Relaxed structures from a DFT study of these cases:
- an O vacancy with added 2 H near the interface of amorphous HfO2 on amorphous InGa3Zn2O8
- an O vacancy near the interface of amorphous HfO2 on amorphous InGa3Zn2O8

They can include metastable forms and reference structures, such as a clean host or a free molecule. Learned potentials proposed many of the starting structures, and made any amorphous part.

A periodic cell (Ga30H2Hf40In10O159Zn20, charge +1, net moment 1 μB), relaxed in r2SCAN:
261
Lattice="11 0 0 0 11 0 0 0 25.96" pbc="T T T"
Ga 0.877 4.825 0.222
O 0.643 1.317 0.377
Ga 1.83 9.337 0.561
O 4.538 5.719 0.722
O 4.292 10.978 0.65
O 0.587 8.001 0.795
O 3.476 8.447 0.909
Zn 4.78 1.875 1.005
O 10.281 5.807 0.958
In 9.739 2.434 1.098
O 7.697 9.962 1.319
Zn 7.29 0.85 1.726
O 1.849 5.493 1.695
O 7.189 5.858 1.712
Zn 7.093 7.964 1.796
In 9.788 9.819 1.84
O 1.033 10.345 1.93
Ga 1.405 1.283 2.136
O 6.239 2.606 2.134
Zn 5.738 4.561 2.121
Ga 4.508 9.766 2.098
O 3.161 2.014 2.174
Ga 0.519 6.764 2.281
O 9.059 7.783 2.313
O 0.593 3.033 2.369
O 9.335 0.86 2.47
Ga 8.902 5.593 2.536
In 3.475 6.759 2.475
O 8.892 3.711 2.551
Zn 2.652 3.824 2.716
O 5.239 8.069 2.857
O 5.765 0.047 2.982
O 1.713 7.855 3.16
O 4.252 4.899 3.383
O 3.337 10.156 3.472
Zn 7.575 2.827 3.643
O 10.592 5.79 3.567
Zn 4.052 0.994 3.709
Ga 1.499 9.658 3.739
Ga 0.174 4.061 3.884
O 10.31 9.641 3.992
O 1.169 0.753 4.054
O 8.167 6.057 4.278
In 10.078 0.793 4.514
In 9.066 7.948 4.487
Ga 6.742 10.646 4.471
O 1.906 4.255 4.569
Ga 5.451 7.885 4.716
O 7.105 8.882 4.686
O 8.004 0.99 4.926
O 3.457 6.893 4.882
O 10.235 2.962 5.024
O 6.599 3.559 5.085
Ga 3.469 5.047 5.173
O 3.683 1.979 5.252
Ga 7.202 5.193 5.535
O 1.616 9.328 5.606
O 5.874 6.43 5.718
O 5.864 0.229 5.984
In 1.898 1.269 6.006
Zn 5.064 2.9 6.148
Ga 2.751 8.027 6.127
O 4.567 8.692 6.353
O 9.718 7.914 6.464
O 10.807 0.34 6.567
Zn 10.995 9.335 6.676
Ga 7.432 1.12 6.762
Ga 10.432 3.403 6.793
O 4.071 4.515 6.858
Ga 4.722 10.385 7.12
O 1.061 2.691 7.303
O 7.89 5.211 7.276
O 10.495 5.157 7.28
O 3.023 0.052 7.406
Zn 5.645 7.228 7.418
O 6.28 2.329 7.577
O 9.073 2.324 7.564
Ga 9.09 6.623 7.611
O 2.029 7.439 7.723
O 8.283 10.769 7.792
Ga 9.901 0.643 8.211
Zn 0.932 5.884 8.194
O 7.376 7.653 8.265
In 7.676 3.611 8.644
O 0.363 9.821 8.683
O 5.731 10.424 8.654
Ga 4.215 4.661 8.769
O 4.538 6.636 8.899
Ga 7.412 9.437 8.855
Ga 2.169 10.344 8.88
Zn 1.77 2.627 9.008
Zn 5.417 1.535 9.188
O 3.753 2.889 9.224
O 10.178 6.903 9.211
Ga 2.835 7.399 9.462
O 2.344 5.48 9.588
O 3.427 9.184 9.575
O 6.01 4.596 9.673
O 1.929 0.768 9.993
Ga 10.685 8.655 9.995
O 9.889 1.036 10.059
O 7.157 2.029 10.05
O 8.915 9.338 10.139
In 6.301 6.646 10.212
O 8.859 4.156 10.441
O 6.374 8.836 10.51
O 1.108 3.159 10.748
Ga 9.529 5.877 10.657
O 1.309 7.832 10.657
Ga 4.82 9.92 10.663
O 4.828 0.745 10.852
Ga 8.272 0.941 11.014
Zn 0.457 0.363 11.117
O 8.132 6.851 11.248
In 3.26 2.002 11.255
Ga 1.795 4.843 11.309
Zn 7.082 3.459 11.447
O 10.953 5.346 11.707
Ga 7.904 8.814 11.671
In 10.233 3.102 11.881
O 3.407 4.023 11.856
O 4.99 6.682 11.871
O 0.006 9.559 11.925
O 7.688 10.691 12.227
O 4.398 9.392 12.374
O 8.255 2.14 12.505
Ga 1.071 8.058 12.545
Ga 4.685 5.065 12.563
O 10.847 1.24 12.757
O 2.03 6.324 12.905
O 2.664 0.944 12.951
O 6.263 4.198 12.964
Zn 5.567 8.086 13.159
O 0.956 3.631 13.417
O 7.457 8.309 13.367
Zn 10.21 10.453 13.421
H 8.55 4.74 13.534
O 10.512 7.369 13.561
Zn 3.372 10.245 13.639
O 9.414 4.349 13.742
Hf 0.271 5.5 13.87
Hf 7.309 0.804 14.059
Hf 1.347 1.82 14.15
O 2.027 8.624 14.125
O 4.319 5.254 14.442
Zn 8.85 7.679 14.465
O 5.605 2.038 14.672
Hf 3.154 6.93 14.744
O 8.827 10.64 14.739
Hf 5.82 4.031 15.034
O 4.872 7.97 14.985
O 0.505 10.926 15.089
O 6.052 10.621 15.266
O 8.299 2.096 15.37
O 1.596 5.683 15.408
O 2.794 2.348 15.53
O 10.962 2.37 15.634
O 7.458 4.991 15.586
H 10.141 5.704 15.591
O 3.241 10.553 15.554
Hf 9.239 3.864 15.945
Hf 9.816 0.793 16.122
Hf 4.552 0.98 16.111
O 7.977 7.835 16.145
Hf 1.501 9.488 16.184
Hf 6.168 8.851 16.416
O 2.663 7.653 16.641
O 10.943 7.986 16.666
O 5.449 3.934 17.01
O 0.03 4.18 17.129
Hf 1.819 3.017 17.193
Hf 0.862 6.249 17.24
O 5.505 7.159 17.533
O 10.225 10.333 17.483
O 5.917 1.183 17.59
O 8.507 4.262 17.727
Hf 6.877 5.609 17.786
Hf 9.145 8.458 17.764
O 7.533 9.716 17.845
O 9.473 1.824 17.882
O 3.49 1.904 17.907
O 4.97 9.672 17.926
O 2.159 10.06 17.911
O 2.29 4.816 18.069
O 1.003 1.738 18.488
Hf 3.713 8.063 18.461
O 8.265 6.823 18.68
Hf 5.291 2.834 18.8
Hf 10.108 3.631 18.977
O 10.796 5.744 18.964
O 1.676 7.459 18.983
Hf 10.111 0.4 19.241
Hf 6.433 10.938 19.218
Hf 2.701 0.483 19.332
O 6.112 4.754 19.401
O 10.175 8.416 19.541
O 3.87 6.466 19.721
O 6.937 2.068 19.772
O 4.646 0.909 19.973
Hf 1.824 5.588 20.016
O 3.268 9.404 20.093
O 8.402 10.778 20.094
O 0.803 10.781 20.182
O 0.786 3.85 20.322
O 8.88 4.502 20.278
O 4.224 3.437 20.445
O 9.901 2.052 20.464
Hf 9.491 6.487 20.48
Hf 0.987 8.764 20.552
O 6.169 9.748 20.928
O 2.382 1.604 21.107
Hf 4.784 5.311 21.218
Hf 7.616 3.227 21.295
O 0.453 6.769 21.29
O 8.079 7.683 21.307
Hf 0.573 2.243 21.581
O 2.698 5.572 21.804
Hf 8.136 9.62 21.813
Hf 4.396 9.033 21.883
O 10.321 9.455 21.929
Hf 4.222 2.005 22.026
O 6.678 4.888 21.979
O 5.333 7.173 22.027
O 2.306 8.427 22.162
O 6.244 2.114 22.485
O 9.177 5.72 22.462
O 4.235 10.952 22.512
O 8.716 2.815 22.933
O 4.285 3.963 22.918
Hf 7.271 6.672 22.963
O 0.488 3.467 23.13
Hf 1.652 6.754 23.132
O 0.462 0.913 23.238
O 7.249 8.693 23.49
O 8.713 10.745 23.483
Hf 10.697 10.127 23.765
Hf 9.659 4.385 23.897
O 3.178 1.702 24.003
O 0.327 8.176 23.969
O 4.308 8.91 24.015
Hf 7.112 2.179 24.413
O 3.13 6.358 24.424
O 0.33 5.771 24.53
O 5.824 5.95 24.459
Hf 3.931 10.845 24.561
O 6.08 0.289 24.663
Hf 1.285 2.179 24.685
O 8.509 6.505 24.726
Hf 4.167 4.472 24.819
O 1.926 10.261 24.943
O 8.041 3.898 25.075
Hf 7.52 9.962 25.162
O 5.434 2.973 25.396
Hf 10.2 7.338 25.424
Hf 4.668 7.445 25.378
O 10.684 3.479 25.525
O 2.346 3.812 25.48
O 9.624 9.395 25.516
Zn 7.209 5.454 25.825
O 8.219 1.242 25.863
O 6.332 8.37 25.951

A periodic cell (Ga30H2Hf40In10O159Zn20), relaxed in r2SCAN:
261
Lattice="11 0 0 0 11 0 0 0 25.96" pbc="T T T"
Ga 0.875 4.817 0.189
O 0.656 1.336 0.384
Ga 1.807 9.361 0.558
O 4.52 5.724 0.732
O 4.295 10.99 0.653
O 0.481 8.098 0.841
O 10.287 5.822 0.927
O 3.442 8.456 0.902
Zn 4.79 1.883 1.013
In 9.753 2.447 1.105
O 7.707 9.968 1.28
Zn 7.304 0.857 1.706
O 1.839 5.519 1.657
O 7.182 5.859 1.697
Zn 7.078 7.979 1.774
In 9.793 9.807 1.811
O 1.056 10.382 1.939
Ga 1.415 1.307 2.139
O 6.24 2.632 2.143
Zn 5.716 4.58 2.097
Ga 4.501 9.788 2.098
O 3.17 2.039 2.185
Ga 0.508 6.776 2.259
O 9.009 7.774 2.333
O 0.592 3.055 2.373
O 9.335 0.864 2.462
In 3.464 6.776 2.474
O 8.897 3.733 2.558
Ga 8.879 5.622 2.559
Zn 2.641 3.853 2.708
O 5.229 8.092 2.841
O 5.77 0.075 2.975
O 1.706 7.866 3.142
O 4.24 4.923 3.381
O 10.585 5.807 3.545
O 3.34 10.174 3.482
Zn 4.042 1.016 3.73
Zn 7.554 2.891 3.654
Ga 1.486 9.675 3.731
Ga 0.159 4.081 3.891
O 10.299 9.66 3.95
O 1.165 0.791 4.054
O 8.166 6.059 4.312
In 10.077 0.813 4.509
In 9.037 7.977 4.49
Ga 6.734 10.702 4.484
O 1.898 4.292 4.552
Ga 5.438 7.923 4.703
O 7.083 8.932 4.674
O 8.01 1.035 4.929
O 3.457 6.929 4.873
O 10.239 3.001 5.056
O 6.607 3.604 5.122
Ga 3.456 5.08 5.173
O 3.671 1.994 5.281
Ga 7.216 5.231 5.616
O 1.585 9.354 5.585
O 5.879 6.477 5.709
O 5.851 0.314 5.974
In 1.868 1.294 6.02
Ga 2.727 8.06 6.115
Zn 5.06 2.927 6.185
O 4.542 8.761 6.307
O 9.693 7.957 6.432
O 10.802 0.371 6.542
Zn 10.986 9.346 6.712
Ga 7.467 1.19 6.776
Ga 10.429 3.477 6.831
O 4.066 4.552 6.836
Ga 4.679 10.454 7.086
O 1.025 2.684 7.33
O 10.488 5.208 7.349
O 2.97 0.078 7.416
O 7.885 5.276 7.364
Zn 5.609 7.31 7.383
O 6.325 2.394 7.594
O 9.096 2.384 7.626
Ga 9.088 6.723 7.69
O 1.994 7.51 7.694
O 8.329 10.837 7.764
O 7.345 7.777 8.181
Ga 9.965 0.674 8.252
Zn 0.772 6.046 8.432
O 5.748 10.508 8.566
O 0.291 9.952 8.691
In 7.693 3.645 8.763
Ga 4.156 4.672 8.772
O 4.507 6.678 8.842
Ga 7.372 9.534 8.813
Ga 2.131 10.39 8.929
Zn 1.724 2.673 9.032
O 3.728 2.856 9.094
O 10.222 7.164 9.12
Zn 5.476 1.535 9.162
Ga 2.83 7.449 9.4
O 3.468 9.239 9.476
O 5.962 4.634 9.58
O 2.324 5.536 9.599
Ga 10.61 8.741 10.027
O 1.892 0.747 10.111
O 9.984 1.127 10.116
O 7.231 1.925 10.077
In 6.286 6.678 10.08
O 8.767 9.681 10.181
O 6.293 8.851 10.437
O 1.392 7.992 10.568
O 8.715 4.138 10.694
Ga 4.782 9.928 10.665
O 4.823 0.74 10.782
O 1.151 3.213 10.76
O 8.18 7.111 10.869
Ga 8.336 0.693 10.969
In 3.3 2.041 11.165
Zn 0.441 0.306 11.332
Ga 1.865 4.863 11.407
O 3.599 4.091 11.533
Ga 9.141 5.762 11.511
Zn 7.16 3.154 11.631
O 10.93 5.347 11.716
Ga 7.784 8.838 11.66
In 10.275 2.995 11.873
O 5.222 6.656 11.885
O 10.875 9.508 11.865
O 7.415 10.633 12.247
Ga 1.199 8.057 12.432
O 4.362 9.35 12.354
O 8.433 1.884 12.507
Ga 4.793 5.03 12.461
O 2.138 6.377 12.76
O 0.207 1.403 12.882
O 3.015 1.12 13.021
O 6.173 3.95 12.979
H 8.652 5.699 13.073
Zn 5.597 8.12 13.166
O 1.527 3.935 13.306
O 7.545 8.165 13.375
O 10.678 7.489 13.488
Zn 3.4 10.296 13.618
Hf 0.205 5.516 13.812
Zn 10.072 9.328 13.808
O 10.009 3.892 13.945
Hf 1.686 2.153 14.037
O 2.168 8.614 14.047
Hf 7.389 0.668 14.059
O 4.276 5.209 14.306
Zn 8.206 6.695 14.494
Hf 3.156 6.878 14.646
O 5.774 1.93 14.735
O 8.805 10.481 14.754
Hf 5.624 3.902 15.028
O 4.904 7.869 14.969
O 0.31 10.366 15.025
O 8.524 1.978 15.301
O 1.532 5.767 15.329
H 9.79 5.85 15.331
O 6.022 10.505 15.256
O 7.36 4.909 15.39
O 3.227 2.596 15.534
O 3.168 10.634 15.528
O 0.648 1.894 15.784
Hf 9.141 3.846 15.775
Hf 10.008 0.659 15.978
Hf 4.62 0.911 16.118
Hf 1.601 9.38 16.126
O 7.853 7.595 16.22
Hf 6.144 8.776 16.427
O 2.703 7.578 16.619
O 10.931 7.905 16.703
O 0 4.132 16.893
O 5.511 3.937 17.047
Hf 1.895 2.908 17.153
Hf 0.899 6.205 17.211
O 10.065 10.295 17.48
O 5.979 1.161 17.596
O 5.446 7.13 17.59
O 9.625 1.829 17.745
O 8.485 4.291 17.656
Hf 9.131 8.371 17.725
Hf 6.862 5.598 17.809
O 3.515 1.78 17.886
O 7.479 9.595 17.851
O 4.909 9.677 17.871
O 2.1 10.015 17.913
O 2.251 4.74 18.05
Hf 3.7 8.024 18.459
O 1.072 1.755 18.603
O 8.236 6.786 18.746
Hf 5.311 2.795 18.802
Hf 10.104 3.63 18.847
O 10.79 5.684 18.893
O 1.679 7.41 18.97
Hf 10.106 0.423 19.165
Hf 6.44 10.883 19.186
Hf 2.697 0.43 19.323
O 6.115 4.732 19.431
O 10.163 8.341 19.514
O 3.852 6.408 19.716
O 6.952 2.054 19.766
O 4.664 0.883 19.973
Hf 1.821 5.541 20.002
O 3.276 9.376 20.085
O 8.403 10.754 20.051
O 8.896 4.473 20.232
O 0.758 10.75 20.172
O 0.755 3.842 20.328
O 9.859 2.06 20.396
O 4.206 3.402 20.423
Hf 9.484 6.443 20.458
Hf 0.956 8.733 20.507
O 6.16 9.695 20.885
O 2.389 1.539 21.125
Hf 4.788 5.274 21.202
Hf 7.651 3.21 21.264
O 0.447 6.728 21.265
O 8.094 7.648 21.325
Hf 0.565 2.199 21.5
O 2.692 5.532 21.798
Hf 8.123 9.597 21.772
Hf 4.395 9.005 21.873
O 10.304 9.396 21.913
Hf 4.236 1.968 21.999
O 6.689 4.866 21.978
O 5.316 7.139 22.014
O 2.297 8.402 22.127
O 6.256 2.103 22.473
O 9.164 5.684 22.482
O 4.27 10.924 22.514
O 8.741 2.747 22.902
O 4.293 3.932 22.905
Hf 7.252 6.657 22.958
O 0.507 3.407 23.09
Hf 1.654 6.739 23.098
O 0.445 0.886 23.213
O 7.156 8.711 23.435
O 8.694 10.718 23.444
Hf 10.68 10.107 23.726
Hf 9.708 4.306 23.823
O 3.193 1.68 23.995
O 0.371 8.177 23.98
O 4.267 8.888 24.011
Hf 7.112 2.194 24.396
O 3.114 6.334 24.417
O 0.315 5.754 24.49
O 5.802 5.943 24.464
Hf 3.945 10.831 24.559
O 6.093 0.295 24.675
Hf 1.295 2.136 24.656
O 8.444 6.675 24.74
Hf 4.163 4.459 24.792
O 8.035 3.96 24.97
O 1.93 10.294 24.95
Hf 7.508 9.925 25.114
O 5.441 2.981 25.402
Hf 10.2 7.327 25.39
Hf 4.637 7.432 25.378
O 10.683 3.469 25.505
O 2.34 3.795 25.454
O 9.61 9.404 25.473
Zn 7.24 5.486 25.803
O 8.229 1.316 25.868
O 6.288 8.385 25.947

A periodic cell (Ga30H2Hf40In10O159Zn20, charge +2), relaxed in r2SCAN:
261
Lattice="11 0 0 0 11 0 0 0 25.96" pbc="T T T"
O 6.314 8.38 0.004
Ga 0.875 4.829 0.217
O 0.636 1.316 0.381
Ga 1.823 9.344 0.561
O 4.535 5.722 0.735
O 4.292 10.974 0.661
O 0.542 8.042 0.833
O 3.463 8.445 0.916
Zn 4.778 1.873 0.996
O 10.282 5.817 0.965
In 9.739 2.424 1.093
O 7.704 9.954 1.329
Zn 7.288 0.842 1.723
O 1.844 5.497 1.696
O 7.19 5.85 1.718
Zn 7.09 7.957 1.789
In 9.795 9.803 1.835
O 1.047 10.354 1.946
Ga 1.409 1.282 2.132
O 6.232 2.604 2.145
Zn 5.724 4.559 2.094
Ga 4.507 9.761 2.099
O 3.165 2.01 2.182
Ga 0.519 6.766 2.287
O 9.042 7.773 2.335
O 0.6 3.026 2.378
O 9.345 0.849 2.471
Ga 8.905 5.594 2.534
In 3.477 6.752 2.465
O 8.907 3.708 2.558
Zn 2.641 3.822 2.709
O 5.238 8.061 2.86
O 5.774 0.042 2.987
O 1.721 7.848 3.172
O 4.249 4.883 3.383
O 3.354 10.151 3.49
Zn 7.565 2.848 3.627
O 10.597 5.788 3.574
Zn 4.062 0.998 3.704
Ga 1.516 9.655 3.738
Ga 0.169 4.056 3.884
O 10.307 9.63 4.002
O 1.176 0.748 4.071
O 8.181 6.035 4.297
In 10.085 0.784 4.501
In 9.059 7.937 4.49
Ga 6.747 10.63 4.47
O 1.901 4.24 4.581
Ga 5.452 7.861 4.71
O 7.1 8.867 4.706
O 8.018 0.96 4.932
O 3.473 6.878 4.879
O 10.236 2.949 5.025
O 6.627 3.527 5.118
Ga 3.468 5.03 5.165
O 3.696 1.964 5.266
Ga 7.216 5.172 5.55
O 1.624 9.322 5.605
O 5.888 6.41 5.717
O 5.872 0.22 5.986
In 1.908 1.26 6.007
Ga 2.75 8.01 6.11
Zn 5.07 2.893 6.162
O 4.566 8.673 6.349
O 9.715 7.901 6.469
O 10.806 0.327 6.566
Ga 7.445 1.111 6.749
Zn 10.997 9.323 6.654
Ga 10.435 3.378 6.79
O 4.079 4.514 6.852
Ga 4.726 10.368 7.103
O 1.056 2.662 7.31
O 10.516 5.13 7.28
O 7.919 5.176 7.289
O 3.033 0.035 7.401
Zn 5.624 7.206 7.404
O 6.3 2.309 7.584
O 9.081 2.304 7.575
Ga 9.12 6.586 7.601
O 2.031 7.406 7.699
O 8.288 10.751 7.778
Ga 9.908 0.615 8.208
Zn 0.951 5.84 8.204
O 7.369 7.614 8.253
O 5.741 10.364 8.637
In 7.687 3.581 8.671
O 0.387 9.807 8.655
Ga 4.203 4.644 8.772
Ga 7.427 9.403 8.809
O 4.534 6.628 8.899
Ga 2.183 10.338 8.88
Zn 1.75 2.635 9.021
Zn 5.438 1.539 9.172
O 3.75 2.86 9.168
O 10.185 6.878 9.206
Ga 2.831 7.377 9.434
O 6.014 4.591 9.623
O 2.347 5.453 9.582
O 3.431 9.164 9.57
O 1.936 0.763 9.979
Ga 10.721 8.656 9.976
O 9.893 0.984 10.053
O 7.175 2.006 10.085
O 8.948 9.311 10.078
In 6.319 6.628 10.161
O 8.854 4.138 10.467
O 6.42 8.816 10.497
Ga 9.559 5.845 10.65
O 1.322 7.818 10.613
Ga 4.859 9.903 10.608
O 4.84 0.724 10.792
O 1.099 3.141 10.759
Ga 8.295 0.895 11.026
Zn 0.477 0.413 11.136
In 3.292 1.995 11.214
O 8.156 6.84 11.214
Ga 1.829 4.805 11.359
Zn 7.138 3.427 11.517
Ga 7.965 8.813 11.609
O 3.513 4.031 11.698
O 10.97 5.331 11.696
O 5.113 6.674 11.886
O 0.049 9.576 11.879
In 10.227 3.129 11.991
O 7.765 10.594 12.252
O 4.507 9.438 12.354
O 8.275 2.064 12.523
Ga 4.704 5.06 12.543
Ga 1.131 8.047 12.499
O 10.922 1.287 12.801
O 2.098 6.318 12.833
O 2.748 0.94 12.923
O 6.225 4.132 12.973
H 7.697 7.099 12.995
Zn 5.556 8.099 13.168
O 7.594 8.014 13.33
O 1.266 3.7 13.35
Zn 10.325 10.443 13.448
O 10.583 7.389 13.469
Zn 3.42 10.242 13.611
O 9.701 4.197 13.845
Hf 0.263 5.473 13.841
Hf 7.376 0.797 14.103
Hf 1.49 1.909 14.115
O 2.103 8.621 14.054
O 4.282 5.235 14.401
O 5.693 2.016 14.721
Hf 3.153 6.916 14.719
O 8.895 10.638 14.746
Zn 9.262 7.588 14.821
Hf 5.767 4.019 15.043
O 4.902 7.94 14.968
O 0.532 10.84 15.053
O 6.103 10.582 15.248
O 8.412 2.093 15.361
O 1.559 5.746 15.385
O 2.947 2.385 15.514
H 9.981 5.906 15.469
O 3.283 10.544 15.526
O 7.393 5.006 15.571
O 0.258 2.272 15.74
Hf 9.161 3.952 15.823
Hf 9.919 0.811 16.122
Hf 4.573 0.975 16.13
O 7.99 7.904 16.148
Hf 1.573 9.489 16.152
Hf 6.153 8.854 16.446
O 2.677 7.665 16.626
O 10.898 8.014 16.617
O 5.427 3.939 17.027
O 10.971 4.265 17
Hf 1.801 3.01 17.147
Hf 0.853 6.277 17.24
O 5.494 7.164 17.544
O 10.146 10.364 17.513
O 5.925 1.187 17.607
O 8.483 4.295 17.706
Hf 6.863 5.596 17.818
Hf 9.114 8.499 17.82
O 3.475 1.891 17.896
O 9.509 1.857 17.861
O 4.917 9.693 17.897
O 7.471 9.69 17.91
O 2.107 10.131 17.884
O 2.235 4.82 18.046
O 1.002 1.819 18.536
Hf 3.71 8.055 18.467
O 8.24 6.84 18.695
Hf 5.269 2.836 18.811
Hf 10.087 3.674 18.913
O 10.781 5.76 18.942
O 1.669 7.474 18.965
Hf 6.42 10.956 19.249
Hf 2.675 0.512 19.334
Hf 10.087 0.453 19.253
O 6.095 4.747 19.425
O 10.174 8.411 19.555
O 3.858 6.458 19.717
O 6.922 2.072 19.784
O 4.626 0.922 19.983
Hf 1.812 5.595 20.014
O 3.245 9.411 20.081
O 8.393 10.792 20.109
O 0.778 10.798 20.174
O 0.752 3.891 20.336
O 8.867 4.519 20.255
O 4.193 3.443 20.445
O 9.86 2.102 20.461
Hf 9.485 6.488 20.483
Hf 0.979 8.782 20.553
O 6.157 9.753 20.941
O 2.361 1.618 21.123
Hf 4.777 5.309 21.224
Hf 7.632 3.231 21.29
O 0.451 6.778 21.284
O 8.079 7.688 21.318
Hf 0.551 2.28 21.569
O 2.691 5.581 21.804
Hf 8.129 9.626 21.824
Hf 4.38 9.037 21.883
O 10.316 9.46 21.937
Hf 4.211 2.01 22.026
O 6.677 4.89 21.985
O 5.322 7.177 22.027
O 2.298 8.436 22.162
O 6.238 2.125 22.487
O 9.172 5.716 22.465
O 4.222 10.956 22.516
O 8.716 2.814 22.941
O 4.278 3.967 22.921
Hf 7.263 6.673 22.962
O 0.486 3.479 23.139
Hf 1.646 6.76 23.128
O 0.448 0.927 23.236
O 7.237 8.698 23.498
O 8.703 10.752 23.491
Hf 10.692 10.14 23.766
Hf 9.657 4.386 23.899
O 3.178 1.709 24.015
O 0.335 8.188 23.982
O 4.299 8.914 24.015
Hf 7.108 2.185 24.409
O 3.12 6.357 24.432
O 0.327 5.779 24.535
O 5.816 5.955 24.467
Hf 3.931 10.851 24.563
O 6.076 0.296 24.672
Hf 1.28 2.178 24.681
O 8.503 6.523 24.731
Hf 4.158 4.473 24.817
O 1.925 10.274 24.953
O 8.036 3.905 25.077
Hf 7.514 9.962 25.164
O 5.431 2.982 25.407
Hf 10.197 7.343 25.42
Hf 4.659 7.45 25.371
O 10.681 3.484 25.533
O 2.342 3.812 25.489
O 9.615 9.402 25.518
Zn 7.208 5.462 25.823
O 8.21 1.251 25.878
